Relaxed crystal structures

SrMg2As2 (P-3m1), relaxed in r2SCAN+rVV10:
{"group": "P-3m1", "cell": {"a": 4.402, "c": 7.381}, "sites": [["Sr", "1a", 0, 0, 0], ["Mg", "2d", "1/3", "2/3", 0.3714], ["As", "2d", "1/3", "2/3", 0.7381]]}

SrZn2As2 (P-3m1), relaxed in r2SCAN+rVV10:
{"group": "P-3m1", "cell": {"a": 4.195, "c": 7.234}, "sites": [["Sr", "1a", 0, 0, 0], ["Zn", "2d", "1/3", "2/3", 0.3714], ["As", "2d", "1/3", "2/3", 0.7285]]}

KSrAs (P4/nmm), relaxed in r2SCAN+rVV10:
{"group": "P4/nmm", "origin": 2, "cell": {"a": 5.389, "c": 7.725}, "sites": [["Sr", "2a", 0.75, 0.25, 0], ["K", "2c", 0.25, 0.25, 0.615], ["As", "2c", 0.25, 0.25, 0.1975]]}

Li4SrAs2 (R-3m), relaxed in r2SCAN+rVV10:
{"group": "R-3m", "cell": {"a": 4.388, "c": 23.939}, "sites": [["Sr", "3a", 0, 0, 0], ["Li", "6c", 0, 0, 0.1375], ["Li", "6c", 0, 0, 0.4296], ["As", "6c", 0, 0, 0.2467]]}

Na4SrAs2 (R-3m), relaxed in r2SCAN+rVV10:
{"group": "R-3m", "cell": {"a": 4.93, "c": 24.968}, "sites": [["Sr", "3a", 0, 0, 0], ["Na", "6c", 0, 0, 0.1381], ["Na", "6c", 0, 0, 0.4097], ["As", "6c", 0, 0, 0.258]]}

RbSrAs (P4/nmm), relaxed in r2SCAN+rVV10:
{"group": "P4/nmm", "origin": 2, "cell": {"a": 5.409, "c": 7.957}, "sites": [["Sr", "2a", 0.75, 0.25, 0], ["Rb", "2c", 0.25, 0.25, 0.6198], ["As", "2c", 0.25, 0.25, 0.1923]]}

K4SrAs2 (R-3m), relaxed in r2SCAN+rVV10:
{"group": "R-3m", "cell": {"a": 5.836, "c": 30.799}, "sites": [["Sr", "3a", 0, 0, 0], ["K", "6c", 0, 0, 0.2057], ["K", "6c", 0, 0, 0.4246], ["As", "6c", 0, 0, 0.096]]}

CsSrAs (P4/nmm), relaxed in r2SCAN+rVV10:
{"group": "P4/nmm", "origin": 2, "cell": {"a": 5.429, "c": 8.241}, "sites": [["Sr", "2a", 0.75, 0.25, 0], ["Cs", "2c", 0.25, 0.25, 0.6211], ["As", "2c", 0.25, 0.25, 0.1861]]}

LiSrAs (P63/mmc), relaxed in r2SCAN+rVV10:
{"group": "P6_3/mmc", "cell": {"a": 4.473, "c": 8.127}, "sites": [["Sr", "2a", 0, 0, 0], ["As", "2c", "1/3", "2/3", 0.25], ["Li", "2d", "1/3", "2/3", 0.75]]}
